Relaxed structures from a DFT study of interstitial O near the interface of amorphous Al2O3 on amorphous InGaZnO4

They can include metastable forms and reference structures, such as a clean host or a free molecule. Learned potentials proposed many of the starting structures, and made any amorphous part.

A periodic cell (Al104Ga40In40O317Zn40, charge -1, net moment 1 μB), relaxed in HSE06:
541
Lattice="11 11 0 -11 11 0 0 0 25.6374" pbc="T T T"
O -3.419 9.463 0.237
O 7.578 9.464 0.222
O 0.265 9.91 0.243
O 0.269 20.907 0.227
Ga -2.691 3.752 0.296
Ga -2.705 14.748 0.315
In 2.589 3.94 0.467
In 2.586 14.953 0.497
O -5.296 7.195 0.648
O 5.706 7.192 0.646
Zn -4.126 11.217 0.625
Zn 6.92 11.233 0.653
Zn -7.43 11.528 0.665
Zn 3.559 11.547 0.677
In -1.591 20.071 1.048
Ga -5.311 5.313 1.078
O -2.015 5.322 1.074
In -0.042 6.126 1.142
In -7.417 7.524 1.068
In 3.581 7.509 1.054
O 1.394 7.704 1.111
In -1.591 9.079 1.073
Ga -5.312 16.302 1.059
O -2.015 16.32 1.087
O 1.391 18.705 1.115
O -5.147 14.214 1.167
O 5.843 14.232 1.177
In -0.045 17.134 1.155
O 3.836 5.389 1.265
O 3.836 16.403 1.296
O -1.912 2.679 1.603
Zn -0.006 2.876 1.601
O -7.666 9.784 1.568
O 3.348 9.803 1.576
O -7.934 13.204 1.616
O 3.067 13.213 1.641
O -1.94 13.675 1.628
Zn -0.031 13.886 1.632
O 0.398 0.952 1.718
O 0.381 11.958 1.75
Zn -9.54 9.636 1.823
Zn 1.472 9.636 1.822
O 0.927 4.456 2.167
O -5.28 11.282 2.237
O 0.907 15.469 2.195
O 5.806 11.291 2.316
O -1.337 7.514 2.519
O 8.807 10.568 2.469
O -1.338 18.532 2.523
O -2.169 10.522 2.567
Ga -5.19 13.075 2.551
Ga 5.808 13.112 2.57
O -4.62 16.552 2.848
O -4.618 5.571 2.869
Zn -2.563 5.792 2.926
Zn -2.552 16.777 2.941
O -6.68 7.708 3.083
O 4.294 7.688 3.058
Ga -0.603 11.282 3.135
Ga 10.371 11.291 3.075
In -6.69 9.886 3.431
Ga -8.137 13.005 3.412
Ga 2.847 13.014 3.437
Zn -2.15 2.86 3.507
O 0.431 9.697 3.491
In 4.273 9.863 3.459
Zn -2.159 13.806 3.544
O 0.406 20.721 3.487
O 1.09 6.688 3.677
O 1.068 17.711 3.718
O -3.849 12.973 3.816
O 7.17 13.043 3.805
Ga 1.371 4.846 3.943
Ga -0.232 7.94 3.94
O -6.384 13.642 3.876
O 4.6 13.662 3.886
Zn -5.987 15.646 3.972
Zn 4.992 15.687 3.994
Ga 1.332 15.86 3.978
Ga -0.248 18.973 3.956
In 7.372 10.909 4.113
O -8.077 11.331 4.101
O 2.908 11.333 4.113
O -1.719 4.549 4.257
Zn 2.897 7.096 4.264
In 6.02 7.314 4.256
In -4.962 7.351 4.319
In -3.518 10.889 4.257
O -1.716 15.51 4.266
Zn 2.899 18.104 4.262
O 1.659 2.978 4.352
O -4.931 9.415 4.384
O 6.038 9.371 4.381
O 1.638 13.986 4.372
O -0.888 1.457 4.474
O 3.227 5.157 4.544
O -0.906 12.425 4.539
O 3.193 16.164 4.566
Zn -9.373 10.183 5.016
Zn 1.626 10.151 5.026
O -3.103 17.881 4.984
O -3.101 6.921 5.059
O -8.036 8.817 5.123
O 2.996 8.81 5.122
O 8.732 10.062 5.48
Ga -5.28 13.37 5.509
Ga 5.67 13.397 5.521
O -4.815 15.173 5.513
O 6.152 15.194 5.537
Zn 0.132 2.934 5.663
O -0.337 8.068 5.724
O -2.208 10.083 5.679
Zn 0.094 13.891 5.667
O -0.389 19.104 5.753
O 0.864 4.872 5.854
O 6.559 11.874 5.932
O 0.813 15.878 5.88
In -2.777 5.004 5.954
O -4.363 11.888 6.018
In -2.763 15.989 5.956
O -5.974 6.826 6.11
O 5.073 6.818 6.096
In 2.791 4.005 6.341
In 2.753 15.003 6.363
In 9.742 11.533 6.466
In -2.375 19.221 6.546
O -6.859 13.308 6.567
O 4.104 13.29 6.589
Zn 0.295 6.497 6.705
In -2.275 8.204 6.675
O -10.225 10.729 6.685
O 0.883 10.707 6.737
In -1.182 11.49 6.747
Zn 0.258 17.516 6.721
In -7.156 8.284 6.934
In 3.893 8.264 6.934
O -1.263 2.586 7.044
Zn -8.239 11.921 7.092
Zn 2.71 11.908 7.119
O -1.289 13.576 7.097
O 1.496 2.508 7.189
O 1.46 13.516 7.191
O -6.867 10.394 7.262
O 4.153 10.361 7.296
O -1.576 6.217 7.354
Zn -5.373 16.378 7.362
Zn 5.598 16.392 7.396
O -1.64 17.306 7.364
O 1.795 7.626 7.579
O 1.694 18.667 7.616
In -4.561 10.796 7.732
In 6.344 10.821 7.663
O -3.592 4.418 7.789
O -3.965 8.769 7.819
O 7.037 8.815 7.779
O -3.584 15.418 7.784
Ga 0.852 9.227 7.871
Ga 0.775 20.281 7.855
O 3.972 4.493 7.97
O 3.948 15.472 7.987
O 8.424 11.422 8.142
O -0.851 8.853 8.437
O -2.543 11.392 8.386
In 8.064 13.55 8.511
Ga -6.593 13.725 8.544
In -2.959 13.545 8.556
Ga 4.368 13.708 8.575
O -4.95 12.885 8.663
O 6.047 12.895 8.661
O -0.89 20.075 8.658
In 0.23 3.022 8.795
In 0.212 14.017 8.816
Zn -2.448 5.479 9.006
O -6.835 8.325 9.019
O 4.202 8.306 9.039
Zn -2.499 16.535 9.006
Ga -7.128 10.212 9.138
O 3.31 12.127 9.109
O -7.673 12.179 9.127
O 5.918 6.118 9.244
O -9.057 9.806 9.246
Ga 3.871 10.19 9.187
O -5.155 6.101 9.271
O 1.955 9.713 9.338
O -0.052 12.033 9.422
O -1.565 3.776 9.64
Zn 2.217 7.546 9.569
In 6.297 8.15 9.629
Zn 2.211 18.649 9.615
O -0.07 1.153 9.666
In -4.723 8.127 9.668
O -5.336 10.393 9.747
O -1.589 14.824 9.653
O 5.694 10.376 9.771
O 1.647 3.857 10.046
Ga -1.044 7.872 10.017
In 9.342 10.926 9.984
O 1.59 14.92 10.041
Zn -9.351 11.53 10.066
Zn 1.64 11.479 10.106
O -2.702 7.024 10.172
O -2.706 18.09 10.219
Ga -1.038 18.926 10.16
Ga 4.696 5.324 10.345
O 0.441 6.854 10.346
O -6.5 14.477 10.343
In -1.613 11.155 10.419
O 4.412 14.439 10.381
Ga 4.622 16.305 10.371
O 0.446 17.94 10.43
Zn -4.951 12.168 10.586
Zn 6.11 12.227 10.554
O 8.058 12.501 10.577
O -3.059 12.661 10.67
O 3.2 6.424 10.772
O 3.168 17.455 10.787
Ga 2.894 3.042 11.197
O -1.229 9.29 11.224
Ga 2.771 14.023 11.225
O -1.275 20.389 11.325
In 1.154 5.3 11.622
In 1.119 16.327 11.646
In -1.818 2.839 11.722
O -7.93 9.323 11.708
O -8.752 12.359 11.743
O 2.048 12.415 11.695
In -1.883 14.019 11.72
Zn -3.552 6.242 11.947
O -5.151 8.481 11.875
O 3.366 9.359 11.861
O -5.611 5.925 12.014
O 5.441 5.957 11.993
Ga 4.22 7.55 11.958
Ga -6.808 7.61 11.95
O 5.885 8.512 11.958
Zn -3.508 17.361 11.988
O 5.213 12.226 12.231
O -5.924 12.406 12.222
O -0.003 3.559 12.294
O -0.063 14.608 12.314
O -2.859 4.518 12.385
Zn 4.961 10.343 12.439
Zn -7.252 11.038 12.399
O 2.838 4.255 12.543
O -1.021 11.976 12.465
O -2.886 15.644 12.467
O 2.767 15.266 12.554
O -0.949 1.06 12.784
Ga 0.847 1.319 13.002
Ga -1.169 8.673 12.994
Ga 0.775 12.227 13.03
O -2.778 7.709 13.105
Ga -1.277 19.972 13.131
O -2.754 18.805 13.227
O 0.611 8.142 13.304
Ga -8.865 8.993 13.303
Ga 2.254 9.098 13.331
Zn 4.33 15.909 13.407
Zn 4.31 5.043 13.455
O 3.353 7.316 13.531
O 3.254 18.416 13.499
O 0.422 19.231 13.512
O 0.529 5.578 13.638
Ga -4.346 8.576 13.611
O 0.43 16.603 13.641
Ga 5.903 13.056 13.684
Ga -5.164 13.192 13.656
O -3.305 13.245 13.67
Ga 6.638 8.46 13.799
O -9.533 10.738 13.815
O 7.751 13.184 13.766
O 1.456 10.726 13.867
Al -3.251 4.06 14.043
O 5.867 14.862 13.986
Al 0.073 3.958 14.094
O -6.772 10.248 14.108
O 6.205 10.211 14.092
Al 0.029 14.948 14.127
O -5.137 14.964 14.082
Al -3.228 15.133 14.117
O -4.187 10.344 14.187
O -1.368 9.818 14.348
O 1.025 2.481 14.361
In -2.342 11.587 14.376
O 0.883 13.414 14.37
O 9.461 9.962 14.633
Al 0.616 6.961 14.661
Al 0.526 17.91 14.73
O -1.565 3.753 14.84
In 9.254 12.094 14.81
O -1.601 14.772 14.886
O -3.519 5.584 15.018
O -5.294 7.716 15.122
O 3.021 9.223 15.104
O -3.517 16.637 15.078
O 5.708 7.64 15.242
O -8.147 9.148 15.214
Al -7.37 7.477 15.311
Al 3.643 7.519 15.349
Al -5.551 10.737 15.255
O -5.651 12.505 15.342
O 4.142 16.707 15.322
O 4.143 5.702 15.429
O 5.296 12.472 15.363
O -0.824 7.305 15.537
Al -9.218 10.502 15.566
Al 1.852 10.468 15.621
O 1.975 6.75 15.718
Al 6.149 10.96 15.69
O 1.956 17.728 15.691
Al -5.157 5.679 15.786
O 3.069 14.394 15.816
O -0.849 18.225 15.766
O 3.09 3.4 15.872
Al -5.146 16.665 15.864
Al -2.331 6.548 16.005
O 0.684 15.272 16.013
Al 1.421 2.522 16.113
O 0.675 4.257 16.069
Al 2.465 5.051 16.108
Al -1.371 9.325 16.073
Al 1.376 13.487 16.12
Al 2.434 16.022 16.081
Al -1.216 19.99 16.104
O 7.788 11.349 16.235
Al -2.445 17.504 16.226
O -2.841 8.254 16.315
O -8.755 11.975 16.309
O 2.281 11.99 16.318
O 8.143 8.311 16.394
O 0.398 9.735 16.391
O -2.406 10.905 16.402
Al -6.377 13.767 16.434
Al 4.581 13.763 16.42
O 0.404 20.729 16.399
O -0.466 1.876 16.484
Al -1.182 3.583 16.668
O -5.563 9.794 16.728
O -0.304 12.915 16.716
Al -1.185 14.468 16.678
O 5.756 15.097 16.743
Al -4.512 8.277 16.826
O 5.494 9.788 16.818
O -5.21 15.082 16.831
Al 6.468 8.257 16.944
O -2.07 5.17 17.163
O -2.915 13.635 17.181
O -2.118 16.039 17.231
O -4.391 6.417 17.307
O -7.074 7.667 17.271
O 3.946 7.689 17.308
O 8.089 13.825 17.25
O -4.311 17.448 17.346
Al -3.712 4.348 17.583
O 2.709 10.171 17.744
Al -2.926 11.959 17.721
Al -3.672 15.124 17.68
O -8.265 10.181 17.791
Al 7.891 12.174 17.793
O 2.506 16.222 17.848
O 2.497 5.231 17.873
Al -6.822 9.297 17.868
Al 4.164 9.333 17.878
O -6.677 12.893 17.912
O 4.328 12.93 17.933
O 1.55 2.583 18.064
Al 0.95 9.613 18.083
O 1.641 13.625 18.133
Al 0.993 20.608 18.092
Al -8.351 12.04 18.164
Al 2.644 12.06 18.165
Al 2.712 6.901 18.341
Al 2.715 17.878 18.329
O -0.669 3.537 18.493
O 1.362 18.962 18.539
Al -0.115 1.804 18.635
O 1.356 7.967 18.559
O -4.32 8.52 18.632
O -0.801 9.136 18.643
O -4.433 11.484 18.587
Al -0.077 12.812 18.607
O -0.655 14.549 18.551
O -0.815 20.111 18.575
Al 1.136 4.321 18.654
O 6.703 8.505 18.734
O 6.496 11.544 18.674
Al 1.164 15.307 18.677
O -10.148 11.224 18.847
O 9.318 11.833 18.765
O 0.106 5.769 18.919
O 0.888 11.225 18.874
O -1.648 11.884 18.921
O 0.136 16.771 18.908
Al -3.826 6.817 19.07
Al -3.81 17.782 19.123
Al -1.563 5.083 19.198
Al -1.521 16.051 19.201
O -3.545 4.762 19.294
O -2.087 6.86 19.295
Al -0.325 7.473 19.276
O -3.55 15.713 19.338
O -2.065 17.831 19.256
Al -0.305 18.453 19.264
Al -5.812 12.483 19.428
Al 5.125 12.522 19.484
O -6.442 9.348 19.643
O 4.548 9.367 19.66
Al -4.59 9.967 19.747
Al -1.488 10.342 19.718
Al 9.483 10.322 19.662
Al 6.379 9.981 19.808
O 3.468 6.752 19.94
O -7.634 11.911 19.892
O 3.374 11.901 19.904
O 3.446 17.761 19.942
O 1.881 4.255 20.346
O -5.055 6.407 20.307
O 0.45 1.935 20.448
O 5.96 6.392 20.351
O -5 13.796 20.435
O 1.876 15.289 20.383
O -2.994 10.099 20.499
O 7.998 10.166 20.511
O 0.486 12.941 20.475
O 5.988 13.828 20.46
Al -6.154 7.778 20.735
Al 4.854 7.777 20.738
Al -10.034 11.217 20.725
Al 0.966 11.231 20.75
O -5.386 11.349 20.837
Al -4.838 15.622 20.782
Al 6.162 15.652 20.767
O -1.252 4.733 20.932
O -8.936 9.777 20.854
O 2.061 9.785 20.891
Al -7.241 10.486 20.92
O 5.592 11.373 20.906
O -1.244 15.753 20.947
O 0.09 7.496 21.01
Al 3.749 10.486 20.96
O 0.098 18.498 20.997
Al 2.953 5.491 21.051
Al 2.952 16.512 21.076
O -0.564 21.396 21.097
O -0.557 10.406 21.154
Al 1.304 3.013 21.474
O -4.806 8.767 21.471
O 6.2 8.794 21.476
Al 1.314 14.026 21.495
O 4.38 4.579 21.628
O 4.38 15.605 21.647
Al 0.045 5.8 21.789
Al 1.65 8.189 21.775
Al -4.382 12.664 21.797
Al 6.599 12.689 21.816
Al 0.053 16.801 21.803
Al 1.658 19.189 21.77
O -7.392 8.24 22.006
O 3.615 8.243 22.004
O 1.817 6.292 22.138
Al -3.408 9.599 22.128
Al 7.595 9.63 22.14
O 8.263 13.359 22.247
O 1.814 17.31 22.166
O -3.813 4.874 22.294
O -2.726 13.354 22.253
O -3.811 15.857 22.305
Al -2.127 4.213 22.386
Al -2.119 15.209 22.39
O -10.001 11.482 22.538
O -8.31 13.466 22.504
O 2.699 13.48 22.528
O 0.422 3.984 22.62
O 1.003 11.487 22.579
O 0.423 14.991 22.644
O -7.124 10.946 22.723
O 3.87 10.951 22.768
Al -0.388 10.256 22.913
Al -6.846 14.365 22.895
Al 4.154 14.392 22.919
Al -0.393 21.25 22.876
O -1.948 9.081 23.014
O 9.059 9.083 22.994
O -4.005 11.103 22.98
O 7.012 11.121 23.023
O -1.211 5.945 23.087
O -5.38 13.4 23.102
O 5.616 13.415 23.132
O -1.208 16.952 23.095
O 0.759 8.857 23.29
Al -8.524 11.856 23.296
Al 2.475 11.873 23.328
O 0.763 19.868 23.276
O -5.961 6.458 23.619
O 5.041 6.463 23.612
Al -6.849 7.921 23.63
Al 4.153 7.927 23.627
Al -4.417 5.763 23.711
Al -5.643 10.834 23.693
Al 5.361 10.849 23.726
Al -4.416 16.763 23.708
Al -1.714 7.466 23.766
Al -1.716 18.471 23.761
Al -2.291 12.738 23.87
Al 8.69 12.72 23.859
O -1.687 3.545 24.198
O -3.411 7.16 24.198
O -5.63 9.138 24.243
O 5.368 9.143 24.245
O -1.012 11.538 24.21
O 9.991 11.534 24.178
O -1.689 14.551 24.212
O -3.413 18.166 24.19
Al 0.099 3.925 24.313
Al 0.097 14.932 24.336
O -6.925 14.479 24.662
O 4.069 14.493 24.688
O 2.835 8.055 24.76
O 2.835 19.054 24.762
Al 1.044 8.393 25.014
O -8.845 11.524 24.954
O 2.146 11.545 24.986
Al -5.279 13.646 25.002
Al 5.72 13.661 25.023
Al 1.047 19.395 25.006
O -4.305 4.612 25.101
O -4.304 15.615 25.101
O 1.002 5.12 25.209
O -0.733 7.662 25.236
Al -4.439 8.219 25.189
Al 6.556 8.219 25.185
O -5.812 11.817 25.172
O 5.2 11.823 25.217
O -3.5 12.956 25.169
O 7.505 12.964 25.178
O 1.005 16.126 25.23
O -0.731 18.663 25.227
O 0.582 2.561 25.315
O 0.564 13.572 25.351
Al 0.446 0.735 25.483
Al 0.435 11.746 25.512
